Relaxed structures from a DFT study of an adlayer of atomic I on Mo/N-terminated β-Mo2N(001)

They can include metastable forms and reference structures, such as a clean host or a free molecule. Learned potentials proposed many of the starting structures, and made any amorphous part.

A slab (IMo72N36), relaxed in rev-vdW-DF2 with the first 72 atoms held:
109
Lattice="12.0037 0 0 -3.0009 9.0027 0 0 0 25" pbc="T T F"
Mo 1.511 1.5 6
Mo 7.512 1.5 6
Mo -1.49 4.501 6
Mo 4.511 4.501 6
Mo 1.51 7.502 6
Mo 7.512 7.502 6
N 0.01 0 6.094
N 6.012 0 6.094
N 3.011 3.001 6.094
N 9.013 3.001 6.094
N 0.01 6.002 6.094
N 6.012 6.002 6.094
Mo 4.511 1.5 6.188
Mo 10.513 1.5 6.188
Mo 1.511 4.501 6.188
Mo 7.512 4.501 6.188
Mo -1.49 7.502 6.188
Mo 4.511 7.502 6.188
Mo 3.011 0 7.997
Mo 9.013 0 7.997
Mo 0.01 3.001 7.997
Mo 6.012 3.001 7.997
Mo 3.011 6.002 7.997
Mo 9.013 6.002 7.997
N 1.511 1.5 8.091
N 7.512 1.5 8.091
N -1.49 4.501 8.091
N 4.511 4.501 8.091
N 1.51 7.502 8.091
N 7.512 7.502 8.091
Mo 0.01 0 8.185
Mo 6.012 0 8.185
Mo 3.011 3.001 8.185
Mo 9.013 3.001 8.185
Mo 0.01 6.002 8.185
Mo 6.012 6.002 8.185
Mo 4.511 1.5 9.993
Mo 10.513 1.5 9.993
Mo 1.511 4.501 9.993
Mo 7.512 4.501 9.993
Mo -1.49 7.502 9.993
Mo 4.511 7.502 9.993
N 3.011 0 10.088
N 9.013 0 10.088
N 0.01 3.001 10.088
N 6.012 3.001 10.088
N 3.011 6.002 10.088
N 9.013 6.002 10.088
Mo 1.511 1.5 10.182
Mo 7.512 1.5 10.182
Mo -1.49 4.501 10.182
Mo 4.511 4.501 10.182
Mo 1.51 7.502 10.182
Mo 7.512 7.502 10.182
Mo 0.01 0 11.99
Mo 6.012 0 11.99
Mo 3.011 3.001 11.99
Mo 9.013 3.001 11.99
Mo 0.01 6.002 11.99
Mo 6.012 6.002 11.99
N 4.511 1.5 12.084
N 10.513 1.5 12.084
N 1.511 4.501 12.084
N 7.512 4.501 12.084
N -1.49 7.502 12.084
N 4.511 7.502 12.084
Mo 3.011 0 12.178
Mo 9.013 0 12.178
Mo 0.01 3.001 12.178
Mo 6.012 3.001 12.178
Mo 3.011 6.002 12.178
Mo 9.013 6.002 12.178
N 9.017 2.998 14.048
N 6.008 6.005 14.048
N 6.005 0.005 14.064
N 3.009 2.999 14.062
N 0.013 6.003 14.062
N -2.983 8.998 14.063
Mo 1.517 1.492 14.167
Mo 7.509 1.511 14.153
Mo -1.5 4.504 14.152
Mo 4.52 4.499 14.153
Mo 7.512 4.501 14.235
Mo 1.504 7.511 14.167
Mo 7.516 7.492 14.153
Mo 4.5 1.495 14.269
Mo 10.499 1.496 14.265
Mo 1.511 4.502 14.265
Mo -1.479 7.507 14.269
Mo 4.526 7.506 14.266
Mo 3.011 0 15.98
Mo 9.013 0 15.988
Mo 0.014 2.997 15.98
Mo 6.037 3.031 16.001
Mo 3.008 6.006 15.981
Mo 8.988 5.971 16.001
Mo 0.013 0.033 16.057
Mo 2.979 2.992 16.058
Mo 8.968 3.038 16.078
Mo 0.041 6.01 16.058
Mo 6.056 5.964 16.078
Mo 3.007 8.971 16.057
N 7.507 1.47 16.279
N -1.452 4.493 16.276
N 4.473 4.509 16.277
N 7.518 7.531 16.279
N 1.516 1.492 16.352
N 1.506 7.509 16.352
I 7.512 4.5 18.231

A slab (IMo72N36), relaxed in rev-vdW-DF2 with the first 72 atoms held:
109
Lattice="12.0037 0 0 -3.0009 9.0027 0 0 0 25" pbc="T T F"
Mo 1.511 1.5 6
Mo 7.512 1.5 6
Mo -1.49 4.501 6
Mo 4.511 4.501 6
Mo 1.51 7.502 6
Mo 7.512 7.502 6
N 0.01 0 6.094
N 6.012 0 6.094
N 3.011 3.001 6.094
N 9.013 3.001 6.094
N 0.01 6.002 6.094
N 6.012 6.002 6.094
Mo 4.511 1.5 6.188
Mo 10.513 1.5 6.188
Mo 1.511 4.501 6.188
Mo 7.512 4.501 6.188
Mo -1.49 7.502 6.188
Mo 4.511 7.502 6.188
Mo 3.011 0 7.997
Mo 9.013 0 7.997
Mo 0.01 3.001 7.997
Mo 6.012 3.001 7.997
Mo 3.011 6.002 7.997
Mo 9.013 6.002 7.997
N 1.511 1.5 8.091
N 7.512 1.5 8.091
N -1.49 4.501 8.091
N 4.511 4.501 8.091
N 1.51 7.502 8.091
N 7.512 7.502 8.091
Mo 0.01 0 8.185
Mo 6.012 0 8.185
Mo 3.011 3.001 8.185
Mo 9.013 3.001 8.185
Mo 0.01 6.002 8.185
Mo 6.012 6.002 8.185
Mo 4.511 1.5 9.993
Mo 10.513 1.5 9.993
Mo 1.511 4.501 9.993
Mo 7.512 4.501 9.993
Mo -1.49 7.502 9.993
Mo 4.511 7.502 9.993
N 3.011 0 10.088
N 9.013 0 10.088
N 0.01 3.001 10.088
N 6.012 3.001 10.088
N 3.011 6.002 10.088
N 9.013 6.002 10.088
Mo 1.511 1.5 10.182
Mo 7.512 1.5 10.182
Mo -1.49 4.501 10.182
Mo 4.511 4.501 10.182
Mo 1.51 7.502 10.182
Mo 7.512 7.502 10.182
Mo 0.01 0 11.99
Mo 6.012 0 11.99
Mo 3.011 3.001 11.99
Mo 9.013 3.001 11.99
Mo 0.01 6.002 11.99
Mo 6.012 6.002 11.99
N 4.511 1.5 12.084
N 10.513 1.5 12.084
N 1.511 4.501 12.084
N 7.512 4.501 12.084
N -1.49 7.502 12.084
N 4.511 7.502 12.084
Mo 3.011 0 12.178
Mo 9.013 0 12.178
Mo 0.01 3.001 12.178
Mo 6.012 3.001 12.178
Mo 3.011 6.002 12.178
Mo 9.013 6.002 12.178
N 9.009 3.003 14.048
N -2.987 9 14.048
N 3.013 3.002 14.062
N 0.017 5.997 14.063
N 6.005 6.007 14.063
N 3.009 9.001 14.062
Mo 1.501 1.503 14.153
Mo 7.521 1.498 14.153
Mo 10.513 1.5 14.235
Mo -1.487 4.491 14.152
Mo 4.505 4.51 14.167
Mo 1.516 7.494 14.167
Mo 7.508 7.513 14.154
Mo 4.511 1.5 14.264
Mo 1.521 4.506 14.268
Mo 7.526 4.505 14.265
Mo -1.505 7.498 14.265
Mo 4.5 7.497 14.268
Mo 9.038 0.03 16.001
Mo -0.016 2.97 16.001
Mo 6.008 3.005 15.981
Mo 3.011 6.001 15.98
Mo 9.013 6.001 15.988
Mo 0.013 8.998 15.981
Mo 11.969 0.037 16.078
Mo 3.042 3.01 16.058
Mo 9.056 2.962 16.078
Mo 0.013 6.034 16.057
Mo 6.009 5.969 16.057
Mo 2.979 8.994 16.058
N 1.549 1.492 16.277
N 7.473 1.507 16.278
N -1.486 4.53 16.277
N 7.508 7.473 16.279
N 4.506 4.509 16.352
N 1.515 7.494 16.352
I 10.513 1.501 18.231

A slab (I2Mo72N36), relaxed in rev-vdW-DF2 with the first 72 atoms held:
110
Lattice="12.0037 0 0 -3.0009 9.0027 0 0 0 25" pbc="T T F"
Mo 1.511 1.5 6
Mo 7.512 1.5 6
Mo -1.49 4.501 6
Mo 4.511 4.501 6
Mo 1.51 7.502 6
Mo 7.512 7.502 6
N 0.01 0 6.094
N 6.012 0 6.094
N 3.011 3.001 6.094
N 9.013 3.001 6.094
N 0.01 6.002 6.094
N 6.012 6.002 6.094
Mo 4.511 1.5 6.188
Mo 10.513 1.5 6.188
Mo 1.511 4.501 6.188
Mo 7.512 4.501 6.188
Mo -1.49 7.502 6.188
Mo 4.511 7.502 6.188
Mo 3.011 0 7.997
Mo 9.013 0 7.997
Mo 0.01 3.001 7.997
Mo 6.012 3.001 7.997
Mo 3.011 6.002 7.997
Mo 9.013 6.002 7.997
N 1.511 1.5 8.091
N 7.512 1.5 8.091
N -1.49 4.501 8.091
N 4.511 4.501 8.091
N 1.51 7.502 8.091
N 7.512 7.502 8.091
Mo 0.01 0 8.185
Mo 6.012 0 8.185
Mo 3.011 3.001 8.185
Mo 9.013 3.001 8.185
Mo 0.01 6.002 8.185
Mo 6.012 6.002 8.185
Mo 4.511 1.5 9.993
Mo 10.513 1.5 9.993
Mo 1.511 4.501 9.993
Mo 7.512 4.501 9.993
Mo -1.49 7.502 9.993
Mo 4.511 7.502 9.993
N 3.011 0 10.088
N 9.013 0 10.088
N 0.01 3.001 10.088
N 6.012 3.001 10.088
N 3.011 6.002 10.088
N 9.013 6.002 10.088
Mo 1.511 1.5 10.182
Mo 7.512 1.5 10.182
Mo -1.49 4.501 10.182
Mo 4.511 4.501 10.182
Mo 1.51 7.502 10.182
Mo 7.512 7.502 10.182
Mo 0.01 0 11.99
Mo 6.012 0 11.99
Mo 3.011 3.001 11.99
Mo 9.013 3.001 11.99
Mo 0.01 6.002 11.99
Mo 6.012 6.002 11.99
N 4.511 1.5 12.084
N 10.513 1.5 12.084
N 1.511 4.501 12.084
N 7.512 4.501 12.084
N -1.49 7.502 12.084
N 4.511 7.502 12.084
Mo 3.011 0 12.178
Mo 9.013 0 12.178
Mo 0.01 3.001 12.178
Mo 6.012 3.001 12.178
Mo 3.011 6.002 12.178
Mo 9.013 6.002 12.178
N 3.008 3.004 14.047
N 9.01 3.004 14.047
N -2.988 9 14.048
N 3.014 9 14.048
Mo 1.511 1.501 14.13
Mo 7.512 1.501 14.13
N 0.01 6.002 14.068
N 6.012 6.002 14.068
Mo 4.511 1.5 14.235
Mo 10.513 1.5 14.235
Mo -1.495 4.493 14.166
Mo 4.507 4.493 14.166
Mo 1.513 7.512 14.167
Mo 7.515 7.512 14.167
Mo 1.534 4.509 14.27
Mo 7.535 4.509 14.27
Mo -1.513 7.495 14.27
Mo 4.489 7.495 14.27
Mo 3.037 0.031 15.997
Mo 9.038 0.031 15.997
Mo -0.017 2.971 15.996
Mo 5.985 2.971 15.997
Mo 3.011 6.003 15.984
Mo 9.013 6.003 15.984
Mo 5.927 0.013 16.076
Mo 11.929 0.013 16.076
Mo 3.095 2.987 16.076
Mo 9.097 2.987 16.076
Mo 0.011 6.001 16.056
Mo 6.013 6.001 16.056
N 1.509 1.501 16.212
N 7.51 1.501 16.212
N -1.484 4.544 16.315
N 4.518 4.544 16.315
N 1.501 7.461 16.316
N 7.503 7.461 16.316
I 4.511 1.502 18.232
I 10.514 1.502 18.232

A slab (I2Mo72N36), relaxed in rev-vdW-DF2 with the first 72 atoms held:
110
Lattice="12.0037 0 0 -3.0009 9.0027 0 0 0 25" pbc="T T F"
Mo 1.511 1.5 6
Mo 7.512 1.5 6
Mo -1.49 4.501 6
Mo 4.511 4.501 6
Mo 1.51 7.502 6
Mo 7.512 7.502 6
N 0.01 0 6.094
N 6.012 0 6.094
N 3.011 3.001 6.094
N 9.013 3.001 6.094
N 0.01 6.002 6.094
N 6.012 6.002 6.094
Mo 4.511 1.5 6.188
Mo 10.513 1.5 6.188
Mo 1.511 4.501 6.188
Mo 7.512 4.501 6.188
Mo -1.49 7.502 6.188
Mo 4.511 7.502 6.188
Mo 3.011 0 7.997
Mo 9.013 0 7.997
Mo 0.01 3.001 7.997
Mo 6.012 3.001 7.997
Mo 3.011 6.002 7.997
Mo 9.013 6.002 7.997
N 1.511 1.5 8.091
N 7.512 1.5 8.091
N -1.49 4.501 8.091
N 4.511 4.501 8.091
N 1.51 7.502 8.091
N 7.512 7.502 8.091
Mo 0.01 0 8.185
Mo 6.012 0 8.185
Mo 3.011 3.001 8.185
Mo 9.013 3.001 8.185
Mo 0.01 6.002 8.185
Mo 6.012 6.002 8.185
Mo 4.511 1.5 9.993
Mo 10.513 1.5 9.993
Mo 1.511 4.501 9.993
Mo 7.512 4.501 9.993
Mo -1.49 7.502 9.993
Mo 4.511 7.502 9.993
N 3.011 0 10.088
N 9.013 0 10.088
N 0.01 3.001 10.088
N 6.012 3.001 10.088
N 3.011 6.002 10.088
N 9.013 6.002 10.088
Mo 1.511 1.5 10.182
Mo 7.512 1.5 10.182
Mo -1.49 4.501 10.182
Mo 4.511 4.501 10.182
Mo 1.51 7.502 10.182
Mo 7.512 7.502 10.182
Mo 0.01 0 11.99
Mo 6.012 0 11.99
Mo 3.011 3.001 11.99
Mo 9.013 3.001 11.99
Mo 0.01 6.002 11.99
Mo 6.012 6.002 11.99
N 4.511 1.5 12.084
N 10.513 1.5 12.084
N 1.511 4.501 12.084
N 7.512 4.501 12.084
N -1.49 7.502 12.084
N 4.511 7.502 12.084
Mo 3.011 0 12.178
Mo 9.013 0 12.178
Mo 0.01 3.001 12.178
Mo 6.012 3.001 12.178
Mo 3.011 6.002 12.178
Mo 9.013 6.002 12.178
N 3.008 3.006 14.05
N 6.011 0.003 14.053
Mo 7.503 1.51 14.135
N 9.014 2.998 14.05
Mo 4.521 4.493 14.134
N 0.003 6.008 14.063
N 6.011 5.999 14.053
N -2.985 8.998 14.063
Mo 1.533 1.494 14.164
Mo 4.505 1.498 14.242
Mo 7.519 4.506 14.242
Mo 10.489 4.51 14.164
Mo 1.503 7.526 14.166
Mo 7.517 7.481 14.166
Mo 10.499 1.496 14.262
Mo 1.524 4.506 14.262
Mo -1.49 7.503 14.263
Mo 4.512 7.503 14.264
Mo 3.036 0.028 16.002
Mo 9.009 0.004 15.986
Mo 0.009 3.001 15.979
Mo 6.01 3.001 16.005
Mo 3.013 5.998 15.985
Mo 8.987 5.974 16.003
Mo 11.983 0.029 16.052
Mo 3.016 2.945 16.076
Mo 9.008 3.058 16.077
Mo 0.043 5.973 16.052
Mo 6.07 6.007 16.078
Mo 2.955 8.999 16.078
N 7.534 1.475 16.233
N 4.489 4.53 16.232
N 1.471 1.498 16.303
N -1.451 4.506 16.304
N 1.5 7.471 16.306
N 7.523 7.537 16.306
I 4.434 1.432 18.232
I 7.592 4.574 18.232

A slab (I2Mo72N36), relaxed in rev-vdW-DF2 with the first 72 atoms held:
110
Lattice="12.0037 0 0 -3.0009 9.0027 0 0 0 25" pbc="T T F"
Mo 1.511 1.5 6
Mo 7.512 1.5 6
Mo -1.49 4.501 6
Mo 4.511 4.501 6
Mo 1.51 7.502 6
Mo 7.512 7.502 6
N 0.01 0 6.094
N 6.012 0 6.094
N 3.011 3.001 6.094
N 9.013 3.001 6.094
N 0.01 6.002 6.094
N 6.012 6.002 6.094
Mo 4.511 1.5 6.188
Mo 10.513 1.5 6.188
Mo 1.511 4.501 6.188
Mo 7.512 4.501 6.188
Mo -1.49 7.502 6.188
Mo 4.511 7.502 6.188
Mo 3.011 0 7.997
Mo 9.013 0 7.997
Mo 0.01 3.001 7.997
Mo 6.012 3.001 7.997
Mo 3.011 6.002 7.997
Mo 9.013 6.002 7.997
N 1.511 1.5 8.091
N 7.512 1.5 8.091
N -1.49 4.501 8.091
N 4.511 4.501 8.091
N 1.51 7.502 8.091
N 7.512 7.502 8.091
Mo 0.01 0 8.185
Mo 6.012 0 8.185
Mo 3.011 3.001 8.185
Mo 9.013 3.001 8.185
Mo 0.01 6.002 8.185
Mo 6.012 6.002 8.185
Mo 4.511 1.5 9.993
Mo 10.513 1.5 9.993
Mo 1.511 4.501 9.993
Mo 7.512 4.501 9.993
Mo -1.49 7.502 9.993
Mo 4.511 7.502 9.993
N 3.011 0 10.088
N 9.013 0 10.088
N 0.01 3.001 10.088
N 6.012 3.001 10.088
N 3.011 6.002 10.088
N 9.013 6.002 10.088
Mo 1.511 1.5 10.182
Mo 7.512 1.5 10.182
Mo -1.49 4.501 10.182
Mo 4.511 4.501 10.182
Mo 1.51 7.502 10.182
Mo 7.512 7.502 10.182
Mo 0.01 0 11.99
Mo 6.012 0 11.99
Mo 3.011 3.001 11.99
Mo 9.013 3.001 11.99
Mo 0.01 6.002 11.99
Mo 6.012 6.002 11.99
N 4.511 1.5 12.084
N 10.513 1.5 12.084
N 1.511 4.501 12.084
N 7.512 4.501 12.084
N -1.49 7.502 12.084
N 4.511 7.502 12.084
Mo 3.011 0 12.178
Mo 9.013 0 12.178
Mo 0.01 3.001 12.178
Mo 6.012 3.001 12.178
Mo 3.011 6.002 12.178
Mo 9.013 6.002 12.178
N 9.002 3.01 14.042
N 0.021 5.992 14.042
N 6.011 0 14.064
N 3.017 2.994 14.067
Mo -1.49 4.501 14.114
N 6.002 6.005 14.065
N -2.993 9.001 14.061
Mo 1.511 1.493 14.17
Mo 7.523 1.508 14.163
Mo 10.523 1.505 14.235
Mo 4.512 4.501 14.167
Mo -1.5 7.499 14.235
Mo 1.499 7.495 14.164
Mo 7.509 7.506 14.162
Mo 4.526 1.508 14.267
Mo 1.514 4.505 14.266
Mo 7.51 4.498 14.266
Mo 4.498 7.496 14.267
Mo 9.032 0.024 15.999
Mo -0.018 2.973 15.988
Mo 6.003 3.006 15.981
Mo 3.018 5.995 15.98
Mo 9.038 6.031 15.987
Mo -0.009 8.976 16.001
Mo 0.016 0.007 16.103
Mo 6.014 0 16.056
Mo 9.032 2.925 16.069
Mo 3.038 3.035 16.06
Mo 5.988 5.97 16.058
Mo -0.008 6.08 16.07
N -1.49 4.503 16.198
N 1.552 1.523 16.278
N 7.465 1.506 16.309
N 1.561 7.498 16.31
N 7.479 7.488 16.267
N 4.513 4.503 16.37
I 10.49 1.571 18.224
I -1.459 7.439 18.224

A slab (I2Mo72N36), relaxed in rev-vdW-DF2 with the first 72 atoms held:
110
Lattice="12.0037 0 0 -3.0009 9.0027 0 0 0 25" pbc="T T F"
Mo 1.511 1.5 6
Mo 7.512 1.5 6
Mo -1.49 4.501 6
Mo 4.511 4.501 6
Mo 1.51 7.502 6
Mo 7.512 7.502 6
N 0.01 0 6.094
N 6.012 0 6.094
N 3.011 3.001 6.094
N 9.013 3.001 6.094
N 0.01 6.002 6.094
N 6.012 6.002 6.094
Mo 4.511 1.5 6.188
Mo 10.513 1.5 6.188
Mo 1.511 4.501 6.188
Mo 7.512 4.501 6.188
Mo -1.49 7.502 6.188
Mo 4.511 7.502 6.188
Mo 3.011 0 7.997
Mo 9.013 0 7.997
Mo 0.01 3.001 7.997
Mo 6.012 3.001 7.997
Mo 3.011 6.002 7.997
Mo 9.013 6.002 7.997
N 1.511 1.5 8.091
N 7.512 1.5 8.091
N -1.49 4.501 8.091
N 4.511 4.501 8.091
N 1.51 7.502 8.091
N 7.512 7.502 8.091
Mo 0.01 0 8.185
Mo 6.012 0 8.185
Mo 3.011 3.001 8.185
Mo 9.013 3.001 8.185
Mo 0.01 6.002 8.185
Mo 6.012 6.002 8.185
Mo 4.511 1.5 9.993
Mo 10.513 1.5 9.993
Mo 1.511 4.501 9.993
Mo 7.512 4.501 9.993
Mo -1.49 7.502 9.993
Mo 4.511 7.502 9.993
N 3.011 0 10.088
N 9.013 0 10.088
N 0.01 3.001 10.088
N 6.012 3.001 10.088
N 3.011 6.002 10.088
N 9.013 6.002 10.088
Mo 1.511 1.5 10.182
Mo 7.512 1.5 10.182
Mo -1.49 4.501 10.182
Mo 4.511 4.501 10.182
Mo 1.51 7.502 10.182
Mo 7.512 7.502 10.182
Mo 0.01 0 11.99
Mo 6.012 0 11.99
Mo 3.011 3.001 11.99
Mo 9.013 3.001 11.99
Mo 0.01 6.002 11.99
Mo 6.012 6.002 11.99
N 4.511 1.5 12.084
N 10.513 1.5 12.084
N 1.511 4.501 12.084
N 7.512 4.501 12.084
N -1.49 7.502 12.084
N 4.511 7.502 12.084
Mo 3.011 0 12.178
Mo 9.013 0 12.178
Mo 0.01 3.001 12.178
Mo 6.012 3.001 12.178
Mo 3.011 6.002 12.178
Mo 9.013 6.002 12.178
N 0.004 0.005 14.062
N 3.011 3.003 14.053
N 9.019 2.995 14.063
Mo 4.501 4.511 14.139
N 0.009 6.005 14.051
N 6.015 5.997 14.05
Mo 1.522 7.492 14.137
N 3.012 8.999 14.054
Mo 1.504 1.522 14.164
Mo 7.518 1.478 14.165
Mo -1.467 4.493 14.163
Mo 1.504 4.498 14.242
Mo 4.518 7.505 14.242
Mo 7.49 7.51 14.163
Mo 4.512 1.502 14.264
Mo 10.513 1.501 14.263
Mo 7.498 4.497 14.263
Mo -1.477 7.506 14.262
Mo 0.036 3.028 16.002
Mo 6.01 3.004 15.986
Mo 3.01 6.001 16.009
Mo 9.013 6.002 15.979
Mo 0.012 8.999 15.985
Mo 5.987 8.974 16.002
Mo 6.068 0.004 16.078
Mo 2.955 2.999 16.078
Mo 8.981 3.029 16.052
Mo 0.014 5.947 16.077
Mo 6.004 6.057 16.077
Mo -2.959 8.975 16.052
N 4.534 4.474 16.238
N 1.488 7.53 16.235
N 1.501 1.469 16.305
N 7.523 1.533 16.306
N 10.474 4.498 16.302
N 7.551 7.505 16.301
I 1.433 4.433 18.232
I 4.591 7.576 18.233

A slab (I3Mo72N36), relaxed in rev-vdW-DF2 with the first 72 atoms held:
111
Lattice="12.0037 0 0 -3.0009 9.0027 0 0 0 25" pbc="T T F"
Mo 1.511 1.5 6
Mo 7.512 1.5 6
Mo -1.49 4.501 6
Mo 4.511 4.501 6
Mo 1.51 7.502 6
Mo 7.512 7.502 6
N 0.01 0 6.094
N 6.012 0 6.094
N 3.011 3.001 6.094
N 9.013 3.001 6.094
N 0.01 6.002 6.094
N 6.012 6.002 6.094
Mo 4.511 1.5 6.188
Mo 10.513 1.5 6.188
Mo 1.511 4.501 6.188
Mo 7.512 4.501 6.188
Mo -1.49 7.502 6.188
Mo 4.511 7.502 6.188
Mo 3.011 0 7.997
Mo 9.013 0 7.997
Mo 0.01 3.001 7.997
Mo 6.012 3.001 7.997
Mo 3.011 6.002 7.997
Mo 9.013 6.002 7.997
N 1.511 1.5 8.091
N 7.512 1.5 8.091
N -1.49 4.501 8.091
N 4.511 4.501 8.091
N 1.51 7.502 8.091
N 7.512 7.502 8.091
Mo 0.01 0 8.185
Mo 6.012 0 8.185
Mo 3.011 3.001 8.185
Mo 9.013 3.001 8.185
Mo 0.01 6.002 8.185
Mo 6.012 6.002 8.185
Mo 4.511 1.5 9.993
Mo 10.513 1.5 9.993
Mo 1.511 4.501 9.993
Mo 7.512 4.501 9.993
Mo -1.49 7.502 9.993
Mo 4.511 7.502 9.993
N 3.011 0 10.088
N 9.013 0 10.088
N 0.01 3.001 10.088
N 6.012 3.001 10.088
N 3.011 6.002 10.088
N 9.013 6.002 10.088
Mo 1.511 1.5 10.182
Mo 7.512 1.5 10.182
Mo -1.49 4.501 10.182
Mo 4.511 4.501 10.182
Mo 1.51 7.502 10.182
Mo 7.512 7.502 10.182
Mo 0.01 0 11.99
Mo 6.012 0 11.99
Mo 3.011 3.001 11.99
Mo 9.013 3.001 11.99
Mo 0.01 6.002 11.99
Mo 6.012 6.002 11.99
N 4.511 1.5 12.084
N 10.513 1.5 12.084
N 1.511 4.501 12.084
N 7.512 4.501 12.084
N -1.49 7.502 12.084
N 4.511 7.502 12.084
Mo 3.011 0 12.178
Mo 9.013 0 12.178
Mo 0.01 3.001 12.178
Mo 6.012 3.001 12.178
Mo 3.011 6.002 12.178
Mo 9.013 6.002 12.178
Mo 1.522 1.492 14.15
Mo 7.505 1.512 14.15
N 3.008 2.995 14.054
N 9.011 2.997 14.054
Mo -1.498 4.513 14.15
Mo 4.523 4.493 14.15
N 0.008 5.998 14.054
N 6.009 5.996 14.054
Mo 1.503 7.514 14.15
Mo 7.524 7.494 14.15
N -2.994 8.997 14.054
N 3.009 8.999 14.054
Mo 4.529 1.517 14.241
Mo 7.53 4.518 14.241
Mo -1.473 7.519 14.241
Mo 10.512 1.499 14.264
Mo 1.509 4.5 14.264
Mo 4.51 7.5 14.264
Mo -0.005 2.987 15.989
Mo 5.978 2.968 15.995
Mo 2.996 5.988 15.989
Mo 8.978 5.968 15.995
Mo -0.024 8.97 15.995
Mo 5.997 8.989 15.989
Mo 0.054 0.005 16.075
Mo 6.015 0.042 16.075
Mo 3.055 3.006 16.075
Mo 9.016 3.043 16.075
Mo 0.013 6.044 16.075
Mo 6.056 6.007 16.075
N 7.56 1.506 16.26
N 1.517 1.551 16.261
N -1.443 4.506 16.261
N 4.518 4.552 16.261
N 1.558 7.507 16.26
N 7.519 7.553 16.261
I 4.698 1.686 18.261
I 7.699 4.687 18.261
I -1.304 7.688 18.261

A slab (I3Mo72N36), relaxed in rev-vdW-DF2 with the first 72 atoms held:
111
Lattice="12.0037 0 0 -3.0009 9.0027 0 0 0 25" pbc="T T F"
Mo 1.511 1.5 6
Mo 7.512 1.5 6
Mo -1.49 4.501 6
Mo 4.511 4.501 6
Mo 1.51 7.502 6
Mo 7.512 7.502 6
N 0.01 0 6.094
N 6.012 0 6.094
N 3.011 3.001 6.094
N 9.013 3.001 6.094
N 0.01 6.002 6.094
N 6.012 6.002 6.094
Mo 4.511 1.5 6.188
Mo 10.513 1.5 6.188
Mo 1.511 4.501 6.188
Mo 7.512 4.501 6.188
Mo -1.49 7.502 6.188
Mo 4.511 7.502 6.188
Mo 3.011 0 7.997
Mo 9.013 0 7.997
Mo 0.01 3.001 7.997
Mo 6.012 3.001 7.997
Mo 3.011 6.002 7.997
Mo 9.013 6.002 7.997
N 1.511 1.5 8.091
N 7.512 1.5 8.091
N -1.49 4.501 8.091
N 4.511 4.501 8.091
N 1.51 7.502 8.091
N 7.512 7.502 8.091
Mo 0.01 0 8.185
Mo 6.012 0 8.185
Mo 3.011 3.001 8.185
Mo 9.013 3.001 8.185
Mo 0.01 6.002 8.185
Mo 6.012 6.002 8.185
Mo 4.511 1.5 9.993
Mo 10.513 1.5 9.993
Mo 1.511 4.501 9.993
Mo 7.512 4.501 9.993
Mo -1.49 7.502 9.993
Mo 4.511 7.502 9.993
N 3.011 0 10.088
N 9.013 0 10.088
N 0.01 3.001 10.088
N 6.012 3.001 10.088
N 3.011 6.002 10.088
N 9.013 6.002 10.088
Mo 1.511 1.5 10.182
Mo 7.512 1.5 10.182
Mo -1.49 4.501 10.182
Mo 4.511 4.501 10.182
Mo 1.51 7.502 10.182
Mo 7.512 7.502 10.182
Mo 0.01 0 11.99
Mo 6.012 0 11.99
Mo 3.011 3.001 11.99
Mo 9.013 3.001 11.99
Mo 0.01 6.002 11.99
Mo 6.012 6.002 11.99
N 4.511 1.5 12.084
N 10.513 1.5 12.084
N 1.511 4.501 12.084
N 7.512 4.501 12.084
N -1.49 7.502 12.084
N 4.511 7.502 12.084
Mo 3.011 0 12.178
Mo 9.013 0 12.178
Mo 0.01 3.001 12.178
Mo 6.012 3.001 12.178
Mo 3.011 6.002 12.178
Mo 9.013 6.002 12.178
N 6.007 0.003 14.046
N 9.005 3.001 14.047
N 0.023 5.99 14.037
N 3.006 2.993 14.072
Mo -1.486 4.495 14.142
N 6.006 6 14.05
Mo 1.519 7.494 14.147
Mo 7.503 7.502 14.122
N -2.997 8.994 14.069
Mo 1.49 1.495 14.191
Mo 7.515 1.5 14.155
Mo 10.533 1.506 14.244
Mo 4.51 4.521 14.167
Mo -1.503 7.492 14.232
Mo 4.504 7.497 14.241
Mo 4.54 1.512 14.267
Mo 1.508 4.503 14.263
Mo 7.505 4.496 14.268
Mo -0.017 2.976 15.994
Mo 6.011 2.998 15.982
Mo 3.04 6.027 16
Mo 9.033 6.039 15.984
Mo -0.018 8.967 15.995
Mo 5.993 8.987 15.996
Mo 0.085 0.054 16.112
Mo 3.047 3.005 16.058
Mo 9.058 2.964 16.07
Mo 5.94 5.995 16.076
Mo -0.051 6.06 16.061
Mo 3.072 8.972 16.071
N -1.489 4.505 16.244
N 1.521 7.507 16.243
N 7.518 7.502 16.193
N 7.493 1.537 16.277
N 1.575 1.553 16.321
N 4.511 4.469 16.324
I 10.604 1.636 18.23
I 4.471 7.434 18.24
I -1.455 7.464 18.227
